Relaxed structures from a DFT study of these cases:
- a 2-atom Mo cluster on monolayer MoS2
- a single Mo adatom on monolayer MoS2
- a 3-atom Mo cluster on monolayer MoS2
- a 4-atom Mo cluster on monolayer MoS2
- a 5-atom Mo cluster on monolayer MoS2
- a 6-atom Mo cluster on monolayer MoS2

They can include metastable forms and reference structures, such as a clean host or a free molecule. Learned potentials proposed many of the starting structures, and made any amorphous part.

A slab (Mo21S32), relaxed in r2SCAN+rVV10:
53
Lattice="12.6896 0 0 6.3448 10.9895 0 0 0 21.6" pbc="T T F"
S 1.584 0.881 1.98
S 4.756 0.914 2.005
S 7.916 0.904 1.988
S 11.091 0.873 1.983
S 3.204 3.689 1.974
S 6.338 3.67 2
S 9.491 3.669 1.994
S 12.683 3.672 1.955
S 4.774 6.416 2.01
S 7.933 6.407 2.021
S 11.089 6.425 2.005
S 14.307 6.437 1.987
S 6.349 9.142 2.011
S 9.518 9.158 2.014
S 12.687 9.164 2.006
S 15.867 9.154 2.006
Mo 1.611 2.74 3.474
Mo 7.914 2.723 3.539
Mo 11.083 2.712 3.482
Mo 12.713 5.527 3.503
Mo 3.177 0.004 3.564
Mo 6.343 0.002 3.567
Mo 9.492 0.004 3.553
Mo 4.759 2.745 3.554
Mo 3.181 5.506 3.558
Mo 6.348 5.492 3.571
Mo 9.52 5.489 3.575
Mo 4.762 8.24 3.569
Mo 7.934 8.24 3.575
Mo 11.11 8.258 3.566
Mo 14.275 8.255 3.561
Mo 6.336 10.972 3.556
S 12.695 3.658 5.001
S 1.57 0.938 5.119
S 4.756 0.923 5.117
S 7.926 0.921 5.122
S 6.346 3.649 5.113
S 3.153 3.668 5.116
S 4.766 6.412 5.121
S 7.936 6.408 5.13
S 11.112 6.415 5.139
S 6.346 9.154 5.125
S 9.521 9.168 5.126
S 12.693 9.166 5.123
S 15.859 9.168 5.115
S 11.089 0.901 5.161
S 9.514 3.642 5.167
S 14.298 6.433 5.155
Mo 11.257 2.9 6.585
Mo 12.703 5.177 6.735
Mo 13.947 2.994 6.876
Mo 11.132 4.498 8.428
Mo 12.973 3.323 8.894

A slab (Mo21S32), relaxed in r2SCAN+rVV10:
53
Lattice="12.6896 0 0 6.3448 10.9895 0 0 0 21.6" pbc="T T F"
S 1.594 0.905 1.975
S 4.777 0.91 1.996
S 7.939 0.934 2.009
S 11.098 0.932 2.002
S 6.335 3.635 2.046
S 9.508 3.649 2.031
S 3.205 3.652 2.029
S 12.664 3.666 2.013
S 4.781 6.429 1.972
S 7.938 6.392 1.991
S 11.101 6.388 2.006
S 14.244 6.417 1.962
S 9.52 9.127 1.969
S 6.357 9.168 1.97
S 12.685 9.16 1.975
S 15.866 9.181 1.973
Mo 12.685 0.002 3.53
Mo 14.26 2.739 3.523
Mo 6.349 5.494 3.544
Mo 15.847 5.556 3.496
Mo 7.927 8.232 3.537
Mo 11.105 8.231 3.542
Mo 14.276 8.252 3.522
Mo 17.461 8.27 3.521
Mo 9.524 10.96 3.513
Mo 9.52 0.003 3.558
Mo 4.763 2.698 3.596
Mo 7.933 2.737 3.601
Mo 11.098 2.74 3.585
Mo 9.514 5.488 3.571
Mo 12.692 5.496 3.568
Mo 12.712 10.976 3.55
S 4.755 0.796 5.12
S 1.619 0.92 5.11
S 7.938 0.892 5.133
S 11.112 0.897 5.12
S 9.521 3.665 5.148
S 4.776 6.43 5.097
S 7.923 6.409 5.112
S 11.104 6.414 5.116
S 14.283 6.458 5.094
S 9.51 9.14 5.085
S 12.702 9.139 5.095
S 6.349 9.169 5.092
S 15.869 9.155 5.089
S 6.359 3.693 5.198
S 12.712 3.654 5.168
S 3.021 3.847 5.205
Mo 4.282 2.592 6.592
Mo 4.107 5.185 7.08
Mo 14.458 3.369 7.199
Mo 2.145 1.338 7.417
Mo 5.882 4.13 7.578

A slab (Mo21S32), relaxed in r2SCAN+rVV10:
53
Lattice="12.6896 0 0 6.3448 10.9895 0 0 0 21.6" pbc="T T F"
S 1.588 0.904 1.976
S 4.762 0.922 1.967
S 7.952 0.923 1.974
S 11.122 0.929 1.994
S 3.177 3.668 1.997
S 6.359 3.67 1.982
S 9.539 3.654 1.989
S 12.695 3.653 1.996
S 4.74 6.397 2.021
S 7.909 6.404 2.001
S 11.083 6.437 2.04
S 14.274 6.424 1.997
S 6.348 9.142 2.002
S 9.521 9.139 2.017
S 12.678 9.189 1.964
S 15.9 9.178 1.969
Mo 3.181 0.015 3.533
Mo 6.351 0.018 3.529
Mo 9.534 0.009 3.54
Mo 1.603 2.725 3.541
Mo 4.785 2.745 3.528
Mo 7.944 2.744 3.54
Mo 12.68 5.497 3.547
Mo 15.835 5.484 3.548
Mo 11.146 8.283 3.547
Mo 14.269 8.307 3.505
Mo 6.354 10.983 3.549
Mo 11.11 2.747 3.562
Mo 6.338 5.476 3.561
Mo 9.476 5.472 3.557
Mo 7.921 8.212 3.564
Mo 17.444 8.242 3.56
S 1.594 0.9 5.101
S 4.771 0.917 5.092
S 7.944 0.922 5.09
S 11.113 0.911 5.108
S 3.189 3.589 5.144
S 6.356 3.643 5.104
S 9.506 3.64 5.116
S 12.74 3.659 5.125
S 4.735 6.402 5.146
S 7.91 6.396 5.127
S 14.135 6.541 5.116
S 6.342 9.155 5.11
S 9.513 9.182 5.134
S 15.864 9.174 5.091
S 12.765 9.22 5.175
S 11.004 6.261 5.285
Mo 11.216 8.161 6.489
Mo 15.416 5.432 6.65
Mo 13.521 7.255 7.288
Mo 13.584 4.37 7.38
Mo 11.737 5.885 7.548

A slab (Mo21S32, net moment 2 μB), relaxed in r2SCAN+rVV10:
53
Lattice="12.6896 0 0 6.3448 10.9895 0 0 0 21.6" pbc="T T F"
S 1.556 0.933 1.981
S 4.789 0.932 1.98
S 7.942 0.927 2.006
S 11.092 0.927 2.006
S 3.172 3.666 2.005
S 6.344 3.659 2.004
S 9.517 3.663 2.013
S 12.69 3.659 2.005
S 4.749 6.405 2.002
S 7.924 6.386 1.997
S 11.111 6.386 1.996
S 14.285 6.405 2.003
S 6.304 9.17 1.984
S 9.517 9.152 1.953
S 12.731 9.17 1.984
S 15.862 9.161 2.004
Mo 3.173 0.024 3.48
Mo 7.892 8.245 3.489
Mo 11.143 8.246 3.489
Mo 6.359 0.002 3.556
Mo 9.517 0.003 3.566
Mo 12.675 0.003 3.556
Mo 1.592 2.752 3.559
Mo 4.753 2.752 3.559
Mo 7.93 2.752 3.569
Mo 11.104 2.752 3.57
Mo 3.173 5.492 3.57
Mo 6.326 5.489 3.556
Mo 9.517 5.497 3.57
Mo 12.709 5.489 3.558
Mo 14.288 8.233 3.562
Mo 17.436 8.232 3.562
S 9.519 9.15 5.002
S 1.592 0.898 5.133
S 4.752 0.898 5.132
S 7.934 0.92 5.12
S 11.1 0.92 5.12
S 3.173 3.657 5.122
S 6.334 3.663 5.121
S 9.517 3.667 5.126
S 12.7 3.663 5.122
S 4.756 6.407 5.123
S 7.92 6.413 5.149
S 11.114 6.414 5.149
S 14.279 6.407 5.123
S 15.862 9.155 5.122
S 6.322 9.161 5.152
S 12.713 9.161 5.152
Mo 8.186 8.331 6.657
Mo 10.844 8.328 6.669
Mo 9.514 10.629 6.78
Mo 9.516 7.484 8.493
Mo 9.507 9.693 8.849

A slab (Mo21S32, net moment 2 μB), relaxed in r2SCAN+rVV10:
53
Lattice="12.6896 0 0 6.3448 10.9895 0 0 0 21.6" pbc="T T F"
S 1.6 0.941 1.966
S 4.753 0.94 1.963
S 7.931 0.934 2.004
S 11.108 0.938 2.024
S 9.531 3.645 2.034
S 3.163 3.669 2.012
S 6.344 3.668 2.018
S 12.677 3.654 2.038
S 4.753 6.41 2.009
S 7.911 6.402 1.965
S 11.127 6.407 1.972
S 14.272 6.403 2.014
S 6.332 9.137 1.958
S 12.707 9.135 1.96
S 9.523 9.158 1.955
S 15.862 9.15 2
Mo 3.177 0.002 3.515
Mo 9.52 5.538 3.524
Mo 7.933 8.24 3.513
Mo 11.109 8.244 3.52
Mo 6.396 10.958 3.519
Mo 12.656 10.961 3.513
Mo 15.856 10.978 3.509
Mo 1.59 2.73 3.568
Mo 4.75 2.744 3.557
Mo 11.102 2.742 3.584
Mo 7.921 2.756 3.553
Mo 6.349 5.508 3.564
Mo 12.672 5.505 3.57
Mo 15.86 5.497 3.57
Mo 4.766 8.248 3.557
Mo 14.268 8.246 3.559
S 1.615 0.889 5.095
S 4.746 0.896 5.088
S 7.808 0.866 5.14
S 3.172 3.66 5.118
S 4.761 6.422 5.116
S 7.938 6.447 5.092
S 11.093 6.446 5.101
S 14.268 6.417 5.117
S 6.378 9.137 5.089
S 9.52 9.161 5.063
S 12.668 9.155 5.095
S 11.261 0.758 5.223
S 6.325 3.674 5.162
S 12.69 3.659 5.171
S 9.484 3.857 5.241
S 15.857 9.158 5.161
Mo 10.855 2.573 6.51
Mo 9.441 0.247 6.654
Mo 8.092 2.605 6.657
Mo 8.206 0.56 8.541
Mo 9.464 2.343 8.68

A slab (Mo21S32, net moment 2 μB), relaxed in r2SCAN+rVV10:
53
Lattice="12.6896 0 0 6.3448 10.9895 0 0 0 21.6" pbc="T T F"
S 4.823 0.96 1.833
S 7.968 0.935 1.929
S 1.513 0.954 1.862
S 3.185 3.688 1.911
S 4.758 6.383 1.942
S 12.657 9.142 1.911
S 9.482 9.15 1.889
S 15.823 9.159 1.927
S 11.098 0.922 1.962
S 6.379 3.707 1.953
S 9.539 3.682 1.973
S 12.652 3.697 1.953
S 11.097 6.419 1.954
S 14.251 6.406 1.956
S 7.946 6.465 2.02
S 6.373 9.11 1.979
Mo 3.165 0.036 3.309
Mo 14.277 2.784 3.444
Mo 12.706 10.986 3.436
Mo 4.77 2.756 3.459
Mo 7.947 2.756 3.509
Mo 11.118 2.753 3.535
Mo 6.333 5.519 3.538
Mo 9.547 5.511 3.536
Mo 12.674 5.512 3.528
Mo 15.851 5.49 3.501
Mo 14.234 8.245 3.491
Mo 17.376 8.201 3.477
Mo 11.037 8.253 3.458
Mo 6.346 10.959 3.452
Mo 15.859 10.974 3.504
Mo 8.018 8.325 3.561
S 4.761 0.866 4.943
S 1.69 0.885 4.96
S 7.919 0.905 5.035
S 12.586 9.182 5.028
S 11.131 0.889 5.093
S 3.187 3.635 5.055
S 6.34 3.654 5.052
S 9.523 3.664 5.08
S 12.723 3.657 5.084
S 4.72 6.399 5.068
S 14.263 6.426 5.061
S 7.978 6.461 5.112
S 11.078 6.483 5.088
S 6.176 9.041 5.137
S 15.808 9.147 5.052
Mo 9.411 10.16 6.001
Mo 8.02 8.469 6.541
Mo 6.713 10.811 6.548
Mo 2.077 1.931 7
S 9.796 8.95 8.125
Mo 8.321 10.879 8.267

A slab (Mo21S32), relaxed in PBEsol:
53
Lattice="12.5632 0 0 6.2816 10.8801 0 0 0 21.3849" pbc="T T F"
S 1.567 0.893 1.93
S 4.717 0.916 1.931
S 7.871 0.916 1.943
S 12.564 3.604 1.94
S 12.543 9.101 1.927
S 15.745 9.09 1.93
S 11.007 0.919 1.958
S 3.147 3.637 1.961
S 6.298 3.636 1.951
S 9.445 3.616 1.955
S 4.693 6.33 1.989
S 7.83 6.337 1.966
S 10.967 6.384 1.997
S 14.141 6.352 1.95
S 6.283 9.047 1.965
S 9.425 9.05 1.977
Mo 3.146 0.021 3.493
Mo 6.286 0.017 3.502
Mo 9.437 0.008 3.509
Mo 1.578 2.698 3.497
Mo 4.737 2.72 3.497
Mo 7.865 2.719 3.513
Mo 11.005 2.72 3.528
Mo 6.275 5.422 3.534
Mo 9.389 5.418 3.524
Mo 12.551 5.43 3.488
Mo 15.682 5.432 3.527
Mo 7.847 8.128 3.527
Mo 11.028 8.207 3.517
Mo 14.125 8.221 3.459
Mo 17.266 8.158 3.528
Mo 6.29 10.874 3.511
S 13.98 6.461 5.047
S 1.574 0.895 5.065
S 4.718 0.907 5.061
S 7.864 0.913 5.065
S 11.005 0.901 5.076
S 3.153 3.546 5.114
S 6.29 3.608 5.081
S 9.419 3.607 5.088
S 12.626 3.632 5.092
S 4.691 6.344 5.128
S 7.843 6.334 5.098
S 6.28 9.064 5.074
S 9.413 9.106 5.097
S 15.695 9.075 5.06
S 10.916 6.193 5.237
S 12.648 9.13 5.154
Mo 11.086 8.087 6.435
Mo 15.293 5.383 6.563
Mo 13.366 7.193 7.167
Mo 13.488 4.3 7.315
Mo 11.671 5.772 7.468

A slab (Mo21S32), relaxed in rev-vdW-DF2:
53
Lattice="12.6803 0 0 6.3402 10.9815 0 0 0 21.5842" pbc="T T F"
S 1.582 0.902 1.956
S 4.758 0.923 1.951
S 7.944 0.923 1.961
S 11.112 0.927 1.979
S 12.682 3.642 1.969
S 3.174 3.67 1.983
S 6.354 3.671 1.968
S 9.534 3.652 1.975
S 4.737 6.392 2.009
S 7.904 6.398 1.988
S 11.075 6.439 2.027
S 14.267 6.414 1.981
S 6.344 9.133 1.99
S 9.513 9.135 2.003
S 12.666 9.185 1.951
S 15.887 9.17 1.955
Mo 3.176 0.02 3.527
Mo 6.345 0.019 3.529
Mo 9.525 0.009 3.537
Mo 1.591 2.724 3.533
Mo 4.782 2.744 3.525
Mo 7.938 2.744 3.537
Mo 12.67 5.477 3.534
Mo 11.135 8.286 3.55
Mo 14.255 8.299 3.498
Mo 6.348 10.976 3.545
Mo 11.105 2.744 3.559
Mo 6.332 5.474 3.563
Mo 9.473 5.466 3.556
Mo 15.831 5.484 3.559
Mo 7.921 8.204 3.563
Mo 17.428 8.233 3.56
S 1.589 0.902 5.11
S 4.764 0.917 5.101
S 7.938 0.924 5.102
S 11.105 0.908 5.119
S 3.185 3.584 5.148
S 6.351 3.641 5.117
S 9.501 3.636 5.127
S 12.74 3.657 5.14
S 7.91 6.391 5.14
S 14.12 6.518 5.104
S 6.338 9.148 5.119
S 9.502 9.188 5.145
S 15.846 9.165 5.102
S 4.736 6.403 5.166
S 12.764 9.221 5.194
S 11.011 6.253 5.282
Mo 11.2 8.159 6.5
Mo 15.406 5.402 6.664
Mo 13.478 7.234 7.258
Mo 13.607 4.323 7.416
Mo 11.76 5.83 7.535

A slab (Mo21S32, net moment 2 μB), relaxed in PBEsol:
53
Lattice="12.5632 0 0 6.2816 10.8801 0 0 0 21.3849" pbc="T T F"
S 1.539 0.926 1.941
S 4.743 0.926 1.941
S 6.238 9.08 1.944
S 9.422 9.059 1.922
S 12.607 9.08 1.944
S 7.863 0.919 1.966
S 10.981 0.919 1.966
S 3.141 3.632 1.966
S 6.279 3.624 1.967
S 9.422 3.628 1.975
S 12.565 3.624 1.967
S 4.701 6.341 1.966
S 7.844 6.319 1.957
S 11 6.319 1.957
S 14.144 6.341 1.966
S 15.704 9.069 1.966
Mo 3.141 0.029 3.444
Mo 6.296 0.003 3.519
Mo 9.422 0.003 3.528
Mo 12.548 0.003 3.519
Mo 1.579 2.725 3.523
Mo 4.702 2.725 3.523
Mo 7.85 2.725 3.532
Mo 10.995 2.725 3.532
Mo 3.141 5.437 3.538
Mo 6.264 5.436 3.524
Mo 9.422 5.443 3.535
Mo 12.581 5.436 3.524
Mo 7.806 8.158 3.456
Mo 11.039 8.159 3.456
Mo 14.145 8.15 3.527
Mo 17.263 8.15 3.527
S 9.422 9.056 4.941
S 1.574 0.886 5.105
S 4.708 0.886 5.106
S 7.857 0.911 5.085
S 10.988 0.911 5.085
S 3.141 3.619 5.093
S 6.269 3.626 5.088
S 9.422 3.628 5.092
S 12.576 3.626 5.088
S 4.71 6.345 5.094
S 7.843 6.345 5.121
S 11.002 6.345 5.121
S 14.135 6.345 5.094
S 6.257 9.074 5.122
S 12.588 9.074 5.122
S 15.704 9.064 5.089
Mo 8.096 8.256 6.6
Mo 10.749 8.256 6.602
Mo 9.422 10.544 6.684
Mo 9.423 7.419 8.441
Mo 9.421 9.614 8.779

A slab (Mo21S32, net moment 2 μB), relaxed in rev-vdW-DF2:
53
Lattice="12.6803 0 0 6.3402 10.9815 0 0 0 21.5842" pbc="T T F"
S 9.51 9.143 1.941
S 1.553 0.934 1.963
S 4.787 0.934 1.963
S 7.937 0.927 1.992
S 11.083 0.927 1.992
S 3.17 3.664 1.989
S 6.339 3.657 1.991
S 9.51 3.661 2
S 12.682 3.657 1.991
S 4.745 6.4 1.988
S 7.917 6.379 1.981
S 11.104 6.379 1.981
S 14.275 6.4 1.989
S 6.296 9.164 1.967
S 12.724 9.164 1.967
S 15.85 9.155 1.99
Mo 3.17 0.028 3.474
Mo 7.88 8.236 3.486
Mo 11.141 8.236 3.486
Mo 6.355 0.002 3.552
Mo 9.51 0.003 3.564
Mo 12.666 0.002 3.552
Mo 1.593 2.75 3.556
Mo 4.747 2.75 3.556
Mo 7.923 2.751 3.567
Mo 11.097 2.751 3.567
Mo 3.17 5.487 3.569
Mo 6.321 5.486 3.555
Mo 9.51 5.495 3.567
Mo 12.699 5.486 3.556
Mo 14.277 8.226 3.56
Mo 17.423 8.226 3.56
S 9.511 9.144 4.99
S 1.591 0.894 5.144
S 4.749 0.894 5.144
S 7.928 0.919 5.13
S 11.092 0.919 5.13
S 3.17 3.653 5.135
S 6.327 3.66 5.132
S 9.51 3.665 5.136
S 12.693 3.66 5.132
S 4.752 6.403 5.135
S 14.268 6.403 5.135
S 15.85 9.148 5.133
S 7.915 6.407 5.16
S 11.105 6.408 5.159
S 6.314 9.158 5.164
S 12.706 9.158 5.163
Mo 8.177 8.332 6.676
Mo 10.84 8.331 6.682
Mo 9.51 10.626 6.784
Mo 9.511 7.47 8.512
Mo 9.506 9.689 8.872

A slab (Mo22S32), relaxed in r2SCAN+rVV10:
54
Lattice="12.6896 0 0 6.3448 10.9895 0 0 0 21.6" pbc="T T F"
S 1.58 0.94 1.974
S 4.76 0.926 1.987
S 7.941 0.942 1.972
S 11.104 0.937 1.957
S 3.185 3.684 2.004
S 6.332 3.688 2.005
S 9.525 3.697 1.998
S 12.684 3.693 1.998
S 4.759 6.406 2.006
S 7.926 6.402 2.019
S 11.104 6.43 2.043
S 14.283 6.398 2.021
S 6.343 9.144 1.982
S 9.525 9.107 1.993
S 12.68 9.109 1.994
S 15.862 9.144 1.982
Mo 9.541 0.002 3.513
Mo 12.665 0.003 3.513
Mo 4.756 2.755 3.524
Mo 7.931 2.783 3.538
Mo 11.103 2.752 3.545
Mo 14.277 2.783 3.539
Mo 17.447 8.242 3.547
Mo 9.514 10.939 3.504
Mo 12.696 10.943 3.504
Mo 3.188 5.501 3.575
Mo 6.332 5.506 3.574
Mo 9.515 5.505 3.583
Mo 12.691 5.503 3.584
Mo 7.914 8.24 3.557
Mo 14.291 8.239 3.555
Mo 11.101 8.26 3.602
S 1.576 0.929 5.036
S 7.941 0.932 5.036
S 11.103 0.916 5.093
S 9.521 3.659 5.114
S 12.686 3.659 5.116
S 4.758 6.434 5.133
S 7.922 6.417 5.132
S 11.105 6.421 5.143
S 14.285 6.416 5.131
S 6.331 9.181 5.102
S 15.872 9.18 5.103
S 4.761 0.668 5.163
S 3.18 3.646 5.165
S 6.335 3.647 5.164
S 9.439 9.196 5.168
S 12.767 9.195 5.167
Mo 4.766 2.349 6.67
Mo 2.358 1.28 7.22
Mo 7.169 1.285 7.225
Mo 8.88 10.162 7.498
Mo 13.337 10.162 7.486
Mo 11.108 10.988 7.462

A slab (Mo22S32), relaxed in r2SCAN+rVV10:
54
Lattice="12.6896 0 0 6.3448 10.9895 0 0 0 21.6" pbc="T T F"
S 12.689 3.688 1.949
S 1.587 0.904 1.953
S 4.792 0.935 1.994
S 7.902 0.934 1.997
S 11.103 0.904 1.955
S 3.212 3.68 1.994
S 6.347 3.663 2.041
S 9.48 3.68 1.997
S 4.77 6.408 2.023
S 7.923 6.412 2.026
S 11.103 6.412 2.005
S 14.277 6.412 2.003
S 6.345 9.125 2.006
S 9.513 9.121 1.985
S 15.864 9.12 1.988
S 12.692 9.164 2.012
Mo 11.099 2.759 3.497
Mo 14.277 2.761 3.492
Mo 12.689 5.492 3.55
Mo 6.344 10.962 3.486
Mo 9.551 10.977 3.494
Mo 15.832 10.977 3.498
Mo 6.344 0.003 3.574
Mo 4.756 2.737 3.583
Mo 7.933 2.739 3.588
Mo 6.344 5.494 3.593
Mo 9.52 5.507 3.565
Mo 15.857 5.507 3.564
Mo 4.761 8.235 3.576
Mo 7.929 8.241 3.577
Mo 11.105 8.24 3.559
Mo 14.273 8.237 3.562
S 4.725 0.9 5.136
S 7.963 0.898 5.134
S 1.671 0.964 5.065
S 11.019 0.962 5.069
S 12.692 3.61 5.105
S 3.126 3.673 5.134
S 6.343 3.657 5.145
S 9.56 3.673 5.14
S 4.751 6.41 5.139
S 7.938 6.414 5.141
S 11.115 6.413 5.124
S 14.262 6.409 5.124
S 9.526 9.179 5.106
S 12.688 9.152 5.119
S 15.857 9.175 5.105
S 6.342 9.164 5.189
Mo 12.705 0.287 6.594
Mo 2.471 1.141 7.323
Mo 10.263 1.143 7.347
Mo 12.708 2.647 7.277
Mo 2.394 3.249 7.463
Mo 10.326 3.252 7.463

A slab (Mo22S32, net moment 2 μB), relaxed in r2SCAN+rVV10:
54
Lattice="12.6896 0 0 6.3448 10.9895 0 0 0 21.6" pbc="T T F"
S 11.117 6.376 1.949
S 1.567 0.926 1.99
S 4.783 0.94 1.983
S 7.927 0.92 2.017
S 11.086 0.919 2.005
S 3.175 3.665 2.004
S 6.353 3.676 2.023
S 9.514 3.65 2.007
S 12.696 3.651 1.996
S 4.765 6.398 2.006
S 7.932 6.406 2.015
S 14.296 6.412 1.994
S 6.319 9.165 1.975
S 9.524 9.175 1.959
S 12.691 9.157 2.007
S 15.847 9.158 2.004
Mo 3.186 0.035 3.51
Mo 9.548 5.494 3.54
Mo 12.707 5.491 3.53
Mo 11.096 8.187 3.505
Mo 17.434 8.234 3.547
Mo 7.915 8.273 3.516
Mo 19.018 10.982 3.55
Mo 6.334 0.009 3.562
Mo 1.591 2.749 3.554
Mo 7.93 2.748 3.578
Mo 11.107 2.748 3.563
Mo 4.761 2.755 3.564
Mo 3.179 5.49 3.563
Mo 6.34 5.502 3.581
Mo 14.275 8.228 3.562
Mo 15.855 10.985 3.571
S 9.533 9.192 5.029
S 1.596 0.879 5.147
S 4.751 0.921 5.111
S 7.925 0.91 5.131
S 11.099 0.917 5.121
S 3.173 3.662 5.125
S 6.342 3.667 5.133
S 9.527 3.675 5.121
S 12.699 3.671 5.112
S 4.753 6.413 5.13
S 11.122 6.398 5.105
S 14.277 6.398 5.117
S 12.649 9.123 5.145
S 15.855 9.149 5.124
S 6.319 9.169 5.104
S 7.956 6.448 5.176
Mo 8.353 7.118 7.434
Mo 9.54 9.192 7.412
Mo 10.867 6.796 7.484
Mo 11.899 8.665 7.481
Mo 6.8 9.104 7.476
Mo 7.902 10.936 7.483

A slab (Mo22S32, net moment 2 μB), relaxed in r2SCAN+rVV10:
54
Lattice="12.6896 0 0 6.3448 10.9895 0 0 0 21.6" pbc="T T F"
S 1.589 0.896 1.994
S 4.769 0.91 1.988
S 7.926 0.913 1.995
S 11.101 0.889 1.992
S 3.193 3.671 1.995
S 6.345 3.663 2
S 9.491 3.672 1.99
S 12.689 3.664 1.967
S 4.764 6.411 2.011
S 7.927 6.412 2.009
S 11.083 6.427 1.988
S 14.299 6.425 1.992
S 6.346 9.153 2.009
S 9.516 9.159 1.997
S 12.691 9.165 1.994
S 15.865 9.157 1.997
Mo 3.192 0.004 3.546
Mo 1.611 2.733 3.514
Mo 4.766 2.728 3.548
Mo 11.072 2.731 3.507
Mo 12.688 5.531 3.507
Mo 0.002 0 3.564
Mo 6.344 0 3.558
Mo 7.921 2.736 3.556
Mo 3.174 5.494 3.567
Mo 6.346 5.489 3.566
Mo 9.517 5.495 3.561
Mo 7.936 8.244 3.563
Mo 17.446 8.244 3.564
Mo 11.108 8.256 3.552
Mo 14.273 8.256 3.552
Mo 15.849 10.986 3.553
S 12.682 3.667 4.987
S 4.761 0.913 5.12
S 7.926 0.911 5.116
S 11.099 0.895 5.149
S 6.339 3.649 5.116
S 9.498 3.668 5.15
S 4.765 6.413 5.118
S 7.929 6.413 5.116
S 11.091 6.427 5.147
S 14.291 6.427 5.149
S 6.347 9.152 5.116
S 9.527 9.169 5.114
S 12.689 9.162 5.114
S 15.854 9.162 5.118
S 1.589 0.898 5.164
S 3.189 3.669 5.167
Mo 11.361 2.88 6.687
Mo 14.025 2.889 6.658
Mo 12.701 5.206 6.688
Mo 12.691 2.291 8.762
Mo 11.507 4.348 8.788
Mo 13.877 4.349 8.765

A slab (Mo22S32, net moment 2 μB), relaxed in PBEsol:
54
Lattice="12.5632 0 0 6.2816 10.8801 0 0 0 21.3849" pbc="T T F"
S 4.738 0.929 1.943
S 11 6.315 1.918
S 6.26 9.074 1.94
S 9.428 9.083 1.919
S 1.551 0.916 1.951
S 7.849 0.911 1.979
S 10.976 0.91 1.968
S 3.143 3.627 1.963
S 6.291 3.64 1.982
S 9.419 3.615 1.97
S 12.568 3.616 1.958
S 4.718 6.334 1.964
S 7.856 6.344 1.977
S 14.152 6.348 1.952
S 12.564 9.066 1.965
S 15.691 9.066 1.965
Mo 3.154 0.032 3.473
Mo 6.272 0.005 3.527
Mo 1.575 2.72 3.519
Mo 4.715 2.727 3.526
Mo 7.852 2.722 3.543
Mo 10.995 2.721 3.529
Mo 3.146 5.435 3.524
Mo 6.279 5.449 3.543
Mo 9.446 5.436 3.514
Mo 12.581 5.439 3.494
Mo 10.984 8.116 3.473
Mo 14.13 8.144 3.523
Mo 17.261 8.15 3.509
Mo 7.843 8.19 3.484
Mo 15.698 10.874 3.536
Mo 18.831 10.873 3.517
S 9.438 9.104 4.999
S 1.582 0.871 5.112
S 4.702 0.909 5.078
S 7.846 0.9 5.097
S 10.99 0.907 5.092
S 3.143 3.627 5.089
S 6.277 3.632 5.098
S 9.431 3.635 5.094
S 12.572 3.638 5.079
S 4.705 6.348 5.095
S 11.009 6.337 5.076
S 14.134 6.334 5.084
S 7.88 6.383 5.142
S 12.524 9.032 5.111
S 6.256 9.077 5.078
S 15.698 9.055 5.088
Mo 10.775 6.731 7.432
Mo 8.295 7.056 7.375
Mo 11.816 8.592 7.423
Mo 6.744 9.009 7.414
Mo 9.468 9.124 7.382
Mo 7.829 10.853 7.413

A slab (Mo22S32, net moment 2 μB), relaxed in rev-vdW-DF2:
54
Lattice="12.6803 0 0 6.3402 10.9815 0 0 0 21.5842" pbc="T T F"
S 11.104 6.374 1.942
S 9.517 9.167 1.944
S 1.565 0.925 1.973
S 4.781 0.938 1.966
S 7.922 0.919 2.003
S 11.08 0.918 1.993
S 9.507 3.65 1.994
S 12.685 3.65 1.981
S 3.172 3.66 1.985
S 6.349 3.674 2.005
S 4.762 6.395 1.987
S 7.93 6.403 2.002
S 14.284 6.407 1.975
S 12.681 9.149 1.988
S 6.318 9.16 1.964
S 15.837 9.151 1.988
Mo 3.183 0.035 3.505
Mo 9.536 5.487 3.549
Mo 12.698 5.489 3.527
Mo 11.089 8.189 3.507
Mo 17.422 8.227 3.542
Mo 7.913 8.266 3.516
Mo 6.33 0.006 3.559
Mo 1.59 2.747 3.551
Mo 7.924 2.748 3.575
Mo 11.098 2.747 3.562
Mo 4.758 2.753 3.558
Mo 3.176 5.485 3.555
Mo 6.336 5.499 3.574
Mo 14.263 8.22 3.556
Mo 15.844 10.976 3.569
Mo 19.007 10.975 3.553
S 9.525 9.188 5.034
S 4.747 0.92 5.12
S 7.919 0.909 5.14
S 11.09 0.916 5.135
S 3.172 3.661 5.131
S 6.335 3.666 5.141
S 9.519 3.667 5.137
S 12.69 3.671 5.122
S 4.747 6.406 5.137
S 11.113 6.394 5.122
S 14.268 6.393 5.126
S 15.844 9.139 5.132
S 6.314 9.16 5.122
S 1.596 0.881 5.152
S 7.952 6.443 5.185
S 12.642 9.117 5.153
Mo 8.372 7.132 7.441
Mo 9.553 9.207 7.439
Mo 10.881 6.803 7.513
Mo 11.917 8.675 7.513
Mo 6.809 9.109 7.496
Mo 7.909 10.952 7.508
